Relaxed structures from a DFT study of one W atom on free-standing monolayer 1H-MoTe2 with one Te vacancy in the upper face

They can include metastable forms and reference structures, such as a clean host or a free molecule. Learned potentials proposed many of the starting structures, and made any amorphous part.

A slab (Mo21Te41W, net moment 4 μB), relaxed in r2SCAN+rVV10:
63
Lattice="15.928 3.0653 0 -10.6187 12.2614 0 0 0 18" pbc="T T F"
Te 1.706 2.832 6.158
Te 8.666 2.954 7.902
Te -3.47 6.236 7.921
Te -0.108 12.194 7.9
Te 7.189 12.189 7.918
Te 12.22 2.884 7.953
Te 5.156 3.017 7.996
Te -1.541 3.193 7.993
Te 3.521 6.092 8.038
Te 7.092 6.061 8.028
Te 0.059 6.224 7.969
Te -5.307 9.146 8.004
Te 8.905 9.101 8.005
Te -1.757 9.211 8.003
Te 1.821 9.24 8.024
Te 5.351 9.162 8.012
Te -7.254 12.177 7.991
Te -3.673 12.229 8.03
Te 10.825 6.019 8.08
Te 3.675 12.371 8.097
W 1.666 2.698 8.682
Mo 5.127 0.988 9.818
Te 15.226 3.357 9.808
Mo 10.369 3.821 9.772
Mo 7.009 3.978 9.802
Mo 3.529 4.067 9.839
Mo -3.363 4.37 9.803
Mo 12.852 4.82 9.777
Mo -5.258 7.095 9.795
Mo 5.333 7.123 9.82
Mo 8.927 7.06 9.784
Mo -1.747 7.202 9.823
Mo 1.78 7.194 9.829
Mo -7.052 10.126 9.849
Mo -3.563 10.17 9.798
Mo 3.619 10.226 9.795
Mo 7.147 10.185 9.8
Mo -0.008 10.253 9.794
Mo 1.58 13.105 9.771
Mo -1.835 13.241 9.774
Mo 5.735 13.299 9.799
Mo 0.061 4.356 9.863
Mo 1.835 0.393 10.038
Te 1.689 2.842 11.491
Te 10.796 6.009 11.479
Te 3.659 12.387 11.473
Te 12.218 2.883 11.587
Te 5.228 3.014 11.642
Te -1.684 3.216 11.637
Te 3.536 6.145 11.64
Te 7.121 6.061 11.571
Te -5.269 9.108 11.62
Te 8.905 9.091 11.578
Te -1.756 9.239 11.606
Te 5.351 9.183 11.595
Te 1.821 9.277 11.586
Te -3.615 12.23 11.552
Te 8.696 2.948 11.659
Te -3.494 6.237 11.685
Te 0.041 6.299 11.728
Te -0.099 12.214 11.657
Te 7.162 12.175 11.706
Te -6.998 12.079 11.842
